Ir2Ni4Al2C (P4/mmm)

This crystal was derived from Ir2Ni4In2C (P4/mmm; itself a constructed crystal) by replacing In by Al.

The geometry is from r2SCAN (VASP, 520 eV cutoff) under symmetry constraints. Values from the machine-learned potential MACE-MPA-0 follow a separate relaxation.

Computing times, on virtual CPUs of a shared Intel Xeon server
Method | k-points | One run
r2SCAN (VASP) | 8×8×4 | 3.6 min on 2 CPUs
SCAN+rVV10 (VASP) | 8×8×4 | 8.6 min on 1 CPU
MACE-MPA-0 | n/a | under 1 s on 1 CPU
One run is the wall time to compute the 9-atom cell from scratch, at fixed geometry with those k-points, plus any analysis of its bands, orbitals and charges, which differs between methods.

A machine-learned potential finds that this structure, once disturbed, distorts and gains at least 19 meV per atom. The properties listed below are for a state with no moment on Ni. The formation energy's elemental references include diamond-cubic C. The density of states is a broadened average over interpolated bands, and can be 20% or more from the value at the Fermi level itself.

data_Ir2Ni4Al2C
_symmetry_space_group_name_H-M 'P4/mmm'
_symmetry_Int_Tables_number 123
_cell_length_a 3.733
_cell_length_b 3.733
_cell_length_c 7.556
_cell_angle_alpha 90
_cell_angle_beta 90
_cell_angle_gamma 90
loop_
_atom_site_label
_atom_site_fract_x
_atom_site_fract_y
_atom_site_fract_z
C1 0 0 0
Ni1 0 0.5 0.5
Ni2 0 0.5 0
Al1 0.5 0.5 0.2745
Ir1 0 0 0.2605

Property | Method and value
Formation energy (eV/atom) | r2SCAN gives −0.381, MACE-MPA-0 gives −0.370
Volume per atom (Å³) | r2SCAN gives 11.70, MACE-MPA-0 gives 11.82
Bulk modulus (GPa) | MACE-MPA-0 gives 215
Density of states at E_F (states/eV per atom) | r2SCAN gives 0.22

It has no band gap in r2SCAN, and the states at the Fermi level are mainly Ni d and Ir d.

At 0 K, MACE-MPA-0 finds it unstable, with imaginary vibration in a supercell of 36 atoms (down to 79i cm⁻¹).